Relaxed structures from a DFT study of these cases:
- the reaction N-H* + HfCp2Cl2 → N-Hf(C5H5)Cl2* + CpH (HfCp2Cl2 = dichlorobis(cyclopentadienyl)hafnium) on amorphous Si3N4 with 4.3 NH2 and 4.3 NH per nm²
- the reaction N-H* + HfCp2Cl2 → N-Hf(C5H5)2Cl* + HCl (HfCp2Cl2 = dichlorobis(cyclopentadienyl)hafnium) on amorphous Si3N4 with 4.3 NH2 and 4.3 NH per nm²
- dichlorobis(cyclopentadienyl)hafnium adsorbed on amorphous Si3N4 with 4.3 NH2 and 4.3 NH per nm²

They can include metastable forms and reference structures, such as a clean host or a free molecule. Learned potentials proposed many of the starting structures, and made any amorphous part.

A slab (H28N46Si31), relaxed in r2SCAN+rVV10 with the first 39 atoms held:
105
Lattice="10.7284 0 0 0.5929 10.8538 0 0 0 30" pbc="T T F"
H 2.188 4.547 6
H 5.754 2.33 6.18
H 10.494 4.261 6.169
H 3.997 7.335 6.398
H 6.981 8.052 6.417
H 3.483 2.948 6.589
H 6.258 10.457 6.727
H 5.228 4.859 6.786
Si 1.007 4.577 6.898
H 1.956 8.568 7.009
H 10.335 1.802 7.178
N 3.734 6.919 7.282
Si 5.192 1.868 7.478
N 3.711 2.662 7.536
N 8.811 6.255 7.483
H 2.967 10.382 7.474
N 5.474 0.144 7.553
H 8.732 0.884 7.606
H 11.187 8.916 7.608
N 0.959 6.191 7.706
Si 7.428 7.49 7.714
N 8.138 0.096 7.828
Si 4.791 5.75 7.882
Si 2.231 7.385 7.867
N 10.335 8.554 8.019
N 1.193 3.546 8.275
Si 10.277 6.88 8.401
N 3.258 10.443 8.433
Si 10.619 2.415 8.501
N 6.178 6.616 8.522
Si 6.697 0.455 8.707
N 6.376 2.136 8.839
Si 2.889 3.427 8.774
Si 9.291 9.658 8.783
Si 8.696 4.95 8.914
N 7.897 8.588 8.904
N 9.094 3.269 8.985
N 3.942 4.813 9.137
N 2.371 7.853 9.543
Si 2.262 0.795 9.617
N 0.54 1.138 9.561
Si 3.485 9.262 9.629
Si 7.499 3.027 9.84
N 9.797 5.968 9.783
N 7.277 4.74 9.898
N 3.079 2.261 9.997
N 4.979 8.625 9.998
Si 6.638 8.918 10.039
Si 6.423 6.198 10.215
N 7.103 10.531 10.344
N 9.648 10.523 10.317
Si 3.922 5.091 10.825
N 3.427 10.559 10.808
Si 10.532 0.269 10.905
Si 1.964 7.063 11.103
N 7.034 7.589 11.097
N 5.012 6.282 11.249
N 2.298 5.338 11.284
Si 10.029 5.745 11.439
N 7.795 2.451 11.458
Si 8.427 10.339 11.509
Si 3.657 2.449 11.622
N 4.643 3.788 11.594
Si 4.701 7.944 11.612
N 0.962 9.673 11.608
N 10.51 4.111 11.789
N 11.108 7.046 11.76
N 3.034 7.985 12.144
N 4.74 1.267 12.246
N 10.505 1.354 12.279
Si 9.449 2.755 12.274
Si 4.374 10.704 12.267
Si 1.428 4.238 12.368
Si 10.634 8.571 12.421
N 8.957 8.859 12.373
Si 6.455 1.77 12.543
H 5.113 4.002 12.47
N 8.737 6.032 12.523
Si 7.914 7.511 12.541
N 2.225 2.709 12.576
N 5.264 9.276 12.584
Si 2.14 9.359 12.835
N 7.39 0.386 12.901
H 8.504 5.297 13.178
Si 1.307 1.4 13.276
N 2.94 10.812 13.318
H 5.751 9.117 13.459
H 7.858 10.665 13.722
N 6.212 2.889 13.819
N 9.063 3.213 13.912
N 0.857 8.802 13.875
N 1.298 4.841 13.999
N 7.019 7.621 14.03
H 0.972 5.798 14.066
H 7.023 3.352 14.208
H 6.358 6.873 14.211
H 9.836 3.745 14.302
H 8.879 2.428 14.526
H 5.482 2.698 14.488
H 2.146 4.749 14.546
H 0.969 8.125 14.615
H 7.609 7.722 14.847
N 1.028 1.752 14.922
H 0.698 2.663 15.199
H 0.686 1.017 15.522

A slab (C10ClH37HfN46Si31), relaxed in r2SCAN+rVV10 with the first 39 atoms held:
126
Lattice="10.7284 0 0 0.5929 10.8538 0 0 0 30" pbc="T T F"
H 2.188 4.547 6
H 5.754 2.33 6.18
H 10.494 4.261 6.169
H 3.997 7.335 6.398
H 6.981 8.052 6.417
H 3.483 2.948 6.589
H 6.258 10.457 6.727
H 5.228 4.859 6.786
Si 1.007 4.577 6.898
H 1.956 8.568 7.009
H 10.335 1.802 7.178
N 3.734 6.919 7.282
Si 5.192 1.868 7.478
N 3.711 2.662 7.536
N 8.811 6.255 7.483
H 2.967 10.382 7.474
N 5.474 0.144 7.553
H 8.732 0.884 7.606
H 11.187 8.916 7.608
N 0.959 6.191 7.706
Si 7.428 7.49 7.714
N 8.138 0.096 7.828
Si 4.791 5.75 7.882
Si 2.231 7.385 7.867
N 10.335 8.554 8.019
N 1.193 3.546 8.275
Si 10.277 6.88 8.401
N 3.258 10.443 8.433
Si 10.619 2.415 8.501
N 6.178 6.616 8.522
Si 6.697 0.455 8.707
N 6.376 2.136 8.839
Si 2.889 3.427 8.774
Si 9.291 9.658 8.783
Si 8.696 4.95 8.914
N 7.897 8.588 8.904
N 9.094 3.269 8.985
N 3.942 4.813 9.137
N 2.371 7.853 9.543
Si 2.261 0.795 9.616
N 0.539 1.135 9.559
Si 3.487 9.26 9.628
Si 7.498 3.029 9.835
N 9.797 5.968 9.783
N 7.275 4.74 9.893
N 3.068 2.265 10.005
N 4.98 8.622 9.997
Si 6.639 8.917 10.039
Si 6.424 6.199 10.215
N 7.101 10.532 10.345
N 9.646 10.522 10.316
Si 3.917 5.094 10.826
N 3.437 10.56 10.802
Si 10.53 0.264 10.9
Si 1.965 7.068 11.106
N 7.036 7.589 11.097
N 5.013 6.28 11.249
N 2.295 5.341 11.285
Si 10.036 5.749 11.438
N 7.794 2.46 11.456
Si 8.426 10.341 11.511
Si 3.643 2.448 11.631
N 4.625 3.79 11.606
Si 4.702 7.942 11.613
N 0.974 9.673 11.599
N 10.523 4.113 11.783
N 11.109 7.053 11.759
N 3.038 7.991 12.145
N 4.742 1.275 12.255
N 10.486 1.358 12.268
Si 9.446 2.772 12.257
Si 4.387 10.703 12.254
Si 1.434 4.245 12.387
Si 10.638 8.579 12.425
N 8.958 8.865 12.372
Si 6.458 1.782 12.539
H 5.091 4.005 12.483
N 8.729 6.026 12.506
Si 7.921 7.511 12.539
N 2.217 2.696 12.611
N 5.271 9.276 12.581
Si 2.146 9.367 12.845
N 7.385 0.392 12.901
H 8.578 5.322 13.219
Si 1.267 1.37 13.276
N 2.961 10.825 13.307
H 5.788 9.119 13.44
H 7.858 10.675 13.725
N 6.237 2.917 13.805
N 9.077 3.274 13.887
N 0.855 8.827 13.862
N 1.319 4.897 13.996
H 1.188 5.9 14.047
N 7.041 7.639 14.035
H 7.016 3.489 14.096
H 9.886 3.724 14.31
H 6.399 6.886 14.254
H 8.678 2.589 14.516
H 3.473 2.333 14.64
H 5.591 2.707 14.552
H 2.072 4.626 14.613
H 0.905 8.331 14.737
H 7.632 7.798 14.841
N 0.772 1.602 14.9
H 10.509 1.803 14.896
H 4.473 10.696 15.527
C 3.581 2.035 15.672
C 3.806 0.725 16.142
H 10.33 3.88 16.506
H 8.997 1.527 16.68
Hf 1.463 1.342 16.814
C 3.424 2.884 16.795
H 3.238 3.948 16.77
Cl 1.814 9.788 17.079
C 10.459 3.119 17.261
C 9.763 1.886 17.351
C 3.817 0.765 17.558
C 3.591 2.094 17.962
H 4.523 10.767 18.211
C 0.659 3.169 18.32
C 10.259 1.185 18.468
H 1.333 3.985 18.53
H 9.957 0.198 18.778
H 3.531 2.447 18.98
C 0.548 1.964 19.061
H 1.127 1.692 19.93

A slab (H28N46Si31), relaxed in r2SCAN+rVV10 with the first 39 atoms held:
105
Lattice="10.7284 0 0 0.5929 10.8538 0 0 0 30" pbc="T T F"
H 2.188 4.547 6
H 5.754 2.33 6.18
H 10.494 4.26 6.169
H 3.997 7.335 6.398
H 6.981 8.052 6.418
H 3.483 2.948 6.589
H 6.258 10.457 6.727
H 5.228 4.858 6.786
Si 1.007 4.578 6.898
H 1.956 8.568 7.009
H 10.335 1.802 7.178
N 3.734 6.919 7.282
Si 5.192 1.868 7.478
N 3.711 2.662 7.536
N 8.811 6.255 7.483
H 2.967 10.382 7.474
N 5.474 0.144 7.553
H 8.732 0.884 7.606
H 11.187 8.916 7.608
N 0.959 6.191 7.706
Si 7.428 7.49 7.714
N 8.138 0.096 7.828
Si 4.791 5.75 7.882
Si 2.231 7.385 7.867
N 10.335 8.554 8.019
N 1.193 3.546 8.276
Si 10.277 6.88 8.401
N 3.258 10.443 8.433
Si 10.619 2.415 8.501
N 6.178 6.616 8.522
Si 6.696 0.455 8.708
N 6.376 2.136 8.84
Si 2.89 3.427 8.774
Si 9.291 9.658 8.783
Si 8.696 4.95 8.914
N 7.897 8.588 8.904
N 9.094 3.269 8.985
N 3.942 4.813 9.137
N 2.371 7.853 9.543
Si 2.26 0.794 9.617
N 0.538 1.136 9.561
Si 3.486 9.261 9.628
Si 7.497 3.029 9.837
N 9.802 5.958 9.785
N 7.272 4.739 9.889
N 3.074 2.261 9.999
N 4.979 8.624 10
Si 6.639 8.916 10.039
Si 6.425 6.198 10.216
N 7.1 10.53 10.345
N 9.644 10.518 10.316
Si 3.918 5.097 10.823
N 3.427 10.558 10.807
Si 10.523 0.269 10.898
Si 1.96 7.071 11.098
N 7.038 7.588 11.096
N 5.013 6.282 11.249
N 2.293 5.349 11.273
Si 10.04 5.743 11.448
N 7.789 2.46 11.458
Si 8.423 10.338 11.511
Si 3.648 2.447 11.625
N 4.626 3.792 11.6
Si 4.7 7.943 11.615
N 0.965 9.686 11.615
N 11.105 7.062 11.743
N 10.532 4.112 11.821
N 3.032 7.987 12.148
N 4.739 1.269 12.243
N 10.476 1.356 12.27
Si 9.437 2.778 12.275
Si 4.378 10.704 12.262
Si 1.46 4.264 12.397
Si 10.636 8.575 12.42
N 8.956 8.865 12.376
Si 6.45 1.777 12.538
H 5.094 4.014 12.473
N 8.719 6.016 12.5
Si 7.921 7.506 12.539
N 2.218 2.693 12.587
N 5.263 9.275 12.586
Si 2.141 9.364 12.843
N 7.384 0.392 12.9
Si 1.265 1.391 13.229
H 8.615 5.342 13.25
N 2.946 10.827 13.317
H 5.757 9.113 13.457
H 7.843 10.669 13.718
N 6.199 2.88 13.822
N 9.022 3.217 13.908
N 0.858 8.798 13.876
N 1.48 5.008 13.954
H 1.873 5.933 14.03
N 7.04 7.627 14.035
H 6.95 3.448 14.184
H 6.426 6.852 14.257
H 5.416 2.758 14.443
H 9.854 3.538 14.395
H 8.635 2.453 14.451
H 0.954 8.091 14.591
H 1.712 4.43 14.747
N 0.781 1.794 14.841
H 7.634 7.8 14.837
H 10.685 1.294 15.148
H 1.514 1.612 15.516

A slab (C5Cl2H32HfN46Si31), relaxed in r2SCAN+rVV10 with the first 39 atoms held:
117
Lattice="10.7284 0 0 0.5929 10.8538 0 0 0 30" pbc="T T F"
H 2.188 4.547 6
H 5.754 2.33 6.18
H 10.494 4.26 6.169
H 3.997 7.335 6.398
H 6.981 8.052 6.418
H 3.483 2.948 6.589
H 6.258 10.457 6.727
H 5.228 4.858 6.786
Si 1.007 4.578 6.898
H 1.956 8.568 7.009
H 10.335 1.802 7.178
N 3.734 6.919 7.282
Si 5.192 1.868 7.478
N 3.711 2.662 7.536
N 8.811 6.255 7.483
H 2.967 10.382 7.474
N 5.474 0.144 7.553
H 8.732 0.884 7.606
H 11.187 8.916 7.608
N 0.959 6.191 7.706
Si 7.428 7.49 7.714
N 8.138 0.096 7.828
Si 4.791 5.75 7.882
Si 2.231 7.385 7.867
N 10.335 8.554 8.019
N 1.193 3.546 8.276
Si 10.277 6.88 8.401
N 3.258 10.443 8.433
Si 10.619 2.415 8.501
N 6.178 6.616 8.522
Si 6.696 0.455 8.708
N 6.376 2.136 8.84
Si 2.89 3.427 8.774
Si 9.291 9.658 8.783
Si 8.696 4.95 8.914
N 7.897 8.588 8.904
N 9.094 3.269 8.985
N 3.942 4.813 9.137
N 2.371 7.853 9.543
Si 2.246 0.799 9.607
N 0.527 1.139 9.565
Si 3.463 9.263 9.649
Si 7.492 3.032 9.844
N 9.802 5.958 9.782
N 7.268 4.746 9.883
N 3.067 2.262 9.992
Si 6.626 8.928 10
N 4.971 8.674 10.053
Si 6.41 6.2 10.216
N 7.094 10.531 10.342
N 9.638 10.514 10.307
Si 3.916 5.082 10.824
N 3.383 10.569 10.808
Si 10.512 0.26 10.902
Si 2 7.083 11.123
N 6.927 7.646 11.132
N 5.002 6.266 11.233
N 2.312 5.355 11.304
Si 10.057 5.744 11.445
N 7.768 2.464 11.467
Si 8.425 10.289 11.495
Si 3.625 2.445 11.619
N 4.63 3.773 11.602
N 0.939 9.668 11.612
N 0.401 7.056 11.731
Si 4.812 7.933 11.661
N 10.537 4.111 11.836
N 4.701 1.248 12.228
N 3.097 8.033 12.153
N 10.435 1.351 12.272
Si 9.417 2.792 12.281
N 8.937 8.811 12.33
Si 4.276 10.733 12.28
Si 1.461 4.276 12.423
Si 10.617 8.544 12.423
Si 6.421 1.749 12.53
H 5.051 4.021 12.491
N 8.706 6 12.452
N 2.199 2.686 12.576
Si 7.879 7.466 12.57
H 6.194 9.674 12.66
Si 2.103 9.346 12.847
N 5.236 9.331 12.823
N 7.24 0.275 12.857
Si 1.215 1.411 13.23
H 8.605 5.332 13.209
N 2.86 10.838 13.297
H 8.148 10.833 13.776
N 6.205 2.782 13.867
N 8.986 3.24 13.899
H 6.358 6.478 13.889
N 6.836 7.376 13.9
N 0.841 8.767 13.873
N 1.488 5.045 13.959
H 6.868 3.492 14.138
H 2.17 5.78 14.102
H 5.364 2.765 14.42
H 9.806 3.536 14.417
H 8.522 2.531 14.455
H 0.926 8.056 14.586
H 3.932 0.856 14.831
N 0.751 1.853 14.829
H 1.443 4.45 14.773
Hf 5.83 8.767 15.061
H 10.687 1.339 15.194
H 1.504 1.781 15.505
Cl 4.451 6.78 15.475
C 4.115 0.15 15.624
Cl 8.187 9.276 15.62
H 2.848 9.767 15.639
C 3.823 9.977 16.047
H 6.135 0.725 16.332
C 5.266 0.096 16.427
C 4.432 9.315 17.136
C 5.695 9.893 17.358
H 4.016 8.478 17.672
H 6.424 9.582 18.09

A slab (C5Cl2H32HfN46Si31), relaxed in r2SCAN+rVV10 with the first 39 atoms held:
117
Lattice="10.7284 0 0 0.5929 10.8538 0 0 0 30" pbc="T T F"
H 2.188 4.547 6
H 5.754 2.33 6.18
H 10.494 4.26 6.169
H 3.997 7.335 6.398
H 6.981 8.052 6.418
H 3.483 2.948 6.589
H 6.258 10.457 6.727
H 5.228 4.858 6.786
Si 1.007 4.578 6.898
H 1.956 8.568 7.009
H 10.335 1.802 7.178
N 3.734 6.919 7.282
Si 5.192 1.868 7.478
N 3.711 2.662 7.536
N 8.811 6.255 7.483
H 2.967 10.382 7.474
N 5.474 0.144 7.553
H 8.732 0.884 7.606
H 11.187 8.916 7.608
N 0.959 6.191 7.706
Si 7.428 7.49 7.714
N 8.138 0.096 7.828
Si 4.791 5.75 7.882
Si 2.231 7.385 7.867
N 10.335 8.554 8.019
N 1.193 3.546 8.276
Si 10.277 6.88 8.401
N 3.258 10.443 8.433
Si 10.619 2.415 8.501
N 6.178 6.616 8.522
Si 6.696 0.455 8.708
N 6.376 2.136 8.84
Si 2.89 3.427 8.774
Si 9.291 9.658 8.783
Si 8.696 4.95 8.914
N 7.897 8.588 8.904
N 9.094 3.269 8.985
N 3.942 4.813 9.137
N 2.371 7.853 9.543
Si 2.254 0.796 9.613
N 0.533 1.138 9.565
Si 3.474 9.263 9.635
Si 7.494 3.032 9.842
N 9.801 5.964 9.786
N 7.273 4.746 9.891
N 3.072 2.261 9.995
N 4.975 8.634 9.988
Si 6.627 8.928 10.014
Si 6.415 6.201 10.217
N 7.1 10.531 10.344
N 9.647 10.51 10.31
Si 3.919 5.088 10.825
N 3.406 10.562 10.809
Si 10.522 0.261 10.901
Si 1.984 7.071 11.108
N 6.98 7.625 11.125
N 5.007 6.279 11.245
N 2.299 5.344 11.276
Si 10.052 5.739 11.445
N 7.778 2.464 11.463
Si 8.429 10.308 11.5
Si 3.643 2.44 11.622
N 4.632 3.78 11.601
Si 4.741 7.953 11.616
N 0.964 9.676 11.614
N 10.533 4.11 11.827
N 0.4 7.043 11.762
N 3.059 8.014 12.135
N 4.727 1.251 12.23
N 10.458 1.349 12.274
Si 9.428 2.78 12.276
N 8.975 8.835 12.348
Si 4.34 10.703 12.274
Si 1.47 4.261 12.406
Si 10.648 8.559 12.423
Si 6.435 1.751 12.531
H 5.072 4.012 12.486
N 8.722 6.014 12.485
Si 7.924 7.495 12.537
N 2.214 2.686 12.583
N 5.201 9.267 12.684
N 7.288 0.305 12.866
Si 2.138 9.361 12.851
H 6.145 9.467 12.986
Si 1.249 1.397 13.234
H 8.579 5.326 13.217
N 2.92 10.833 13.325
N 6.203 2.817 13.844
H 8.144 10.838 13.787
N 9 3.22 13.903
H 6.072 7.347 13.944
N 0.858 8.8 13.877
N 1.605 4.967 13.969
N 7.058 7.555 14.042
H 1.228 5.896 14.096
H 6.915 3.454 14.167
H 8.575 2.479 14.449
H 9.828 3.516 14.411
H 5.41 2.708 14.453
H 1.351 4.373 14.748
H 0.924 8.164 14.657
N 0.761 1.822 14.838
H 10.692 1.293 15.172
H 1.508 1.703 15.512
H 5.223 5.92 15.82
H 4.652 8.54 15.848
Hf 7.722 7.856 15.91
Cl 8.612 10.055 16.026
Cl 9.63 6.472 16.079
C 5.623 6.645 16.514
C 5.312 8.028 16.534
C 6.564 6.39 17.537
C 6.055 8.625 17.579
H 7.019 5.438 17.761
H 6.06 9.672 17.835
C 6.835 7.616 18.196
H 7.536 7.76 19.004

A slab (C10Cl2H38HfN46Si31), relaxed in r2SCAN+rVV10 with the first 39 atoms held:
128
Lattice="10.7284 0 0 0.5929 10.8538 0 0 0 30" pbc="T T F"
H 2.188 4.547 6
H 5.754 2.33 6.18
H 10.494 4.261 6.169
H 3.997 7.335 6.398
H 6.981 8.052 6.417
H 3.483 2.948 6.589
H 6.258 10.457 6.727
H 5.228 4.859 6.786
Si 1.007 4.577 6.898
H 1.956 8.568 7.009
H 10.335 1.802 7.178
N 3.734 6.919 7.282
Si 5.192 1.868 7.478
N 3.711 2.662 7.536
N 8.811 6.255 7.483
H 2.967 10.382 7.474
N 5.474 0.144 7.553
H 8.732 0.884 7.606
H 11.187 8.916 7.608
N 0.959 6.191 7.706
Si 7.428 7.49 7.714
N 8.138 0.096 7.828
Si 4.791 5.75 7.882
Si 2.231 7.385 7.867
N 10.335 8.554 8.019
N 1.193 3.546 8.275
Si 10.277 6.88 8.401
N 3.258 10.443 8.433
Si 10.619 2.415 8.501
N 6.178 6.616 8.522
Si 6.697 0.455 8.707
N 6.376 2.136 8.839
Si 2.889 3.427 8.774
Si 9.291 9.658 8.783
Si 8.696 4.95 8.914
N 7.897 8.588 8.904
N 9.094 3.269 8.985
N 3.942 4.813 9.137
N 2.371 7.853 9.543
Si 2.267 0.796 9.619
N 0.547 1.143 9.559
Si 3.485 9.26 9.631
Si 7.496 3.028 9.843
N 9.792 5.974 9.782
N 7.278 4.743 9.9
N 3.08 2.265 10.004
N 4.979 8.625 9.997
Si 6.635 8.921 10.037
Si 6.421 6.201 10.217
N 7.104 10.532 10.341
N 9.652 10.538 10.305
Si 3.923 5.084 10.823
N 3.432 10.559 10.811
Si 10.532 0.283 10.897
Si 1.975 7.059 11.103
N 7.008 7.601 11.118
N 5.008 6.276 11.239
N 2.305 5.334 11.297
Si 10.029 5.752 11.436
N 7.789 2.452 11.461
Si 8.436 10.338 11.495
Si 3.656 2.447 11.631
N 4.658 3.78 11.595
Si 4.719 7.939 11.618
N 0.969 9.687 11.593
N 0.389 7.048 11.749
N 10.507 4.114 11.774
N 3.041 7.993 12.138
N 4.74 1.264 12.249
N 10.5 1.37 12.271
Si 9.438 2.77 12.268
N 8.977 8.859 12.329
Si 4.379 10.701 12.274
Si 1.416 4.241 12.374
Si 10.646 8.576 12.396
H 5.068 4.064 12.476
N 8.741 6.046 12.524
Si 7.926 7.528 12.547
Si 6.458 1.752 12.556
N 2.226 2.715 12.598
N 5.244 9.268 12.612
Si 2.145 9.369 12.818
N 7.393 0.366 12.887
H 8.522 5.309 13.186
Si 1.291 1.395 13.271
N 2.942 10.822 13.319
H 5.871 9.153 13.402
H 7.917 10.673 13.732
N 6.246 2.73 13.943
N 9.051 3.269 13.886
N 0.859 8.81 13.857
N 1.224 4.862 13.994
H 0.821 5.794 13.998
H 6.863 3.506 14.129
N 7.088 7.722 14.053
H 5.302 2.917 14.242
H 9.822 3.773 14.317
H 6.393 7.02 14.288
H 8.665 2.585 14.523
H 2.1 4.903 14.503
Cl 4.567 5.454 14.617
H 0.967 8.124 14.588
H 7.718 7.801 14.843
N 0.971 1.654 14.938
H 3.469 8.032 15.021
H 0.243 2.299 15.203
H 0.882 0.794 15.461
H 3.029 3.089 15.873
C 3.442 7.892 16.091
H 1.542 6.755 16.416
H 5.62 2.836 16.581
H 5.367 8.78 16.73
C 3.482 3.426 16.796
C 2.44 7.202 16.82
Hf 4.442 5.757 17.003
C 4.448 8.28 16.99
C 4.836 3.273 17.183
Cl 6.789 6.142 17.373
C 2.804 4.091 17.838
H 1.758 4.355 17.84
C 2.814 7.213 18.187
C 4.067 7.854 18.291
C 4.985 3.811 18.48
C 3.738 4.336 18.886
H 5.905 3.863 19.04
H 2.246 6.787 18.999
H 4.639 7.995 19.196
H 3.528 4.811 19.832
